Relaxed structures from a DFT study of gaseous TeS2; name: tellurium disulfide

They can include metastable forms and fragments. An ion may have rearranged or come apart. Learned potentials proposed many of the starting structures.

The neutral form of TeS2 (2 S and 1 Te atoms, singlet), relaxed in ωB97X-D3(BJ):
3
pbc="F F F"
Te 0.349 0.702 0.291
S -1.699 0.031 0.763
S 1.351 -0.732 -1.054

The cation of TeS2 (2 S and 1 Te atoms, charge +1, doublet), relaxed in ωB97X-D3(BJ):
3
pbc="F F F"
Te 0.571 1.138 0.487
S -1.173 -0.356 0.298
S 0.602 -0.783 -0.785

The anion of TeS2 (2 S and 1 Te atoms, charge -1, doublet), relaxed in ωB97X-D3(BJ):
3
pbc="F F F"
Te 0.356 0.709 0.319
S -1.768 0.035 0.749
S 1.412 -0.744 -1.067
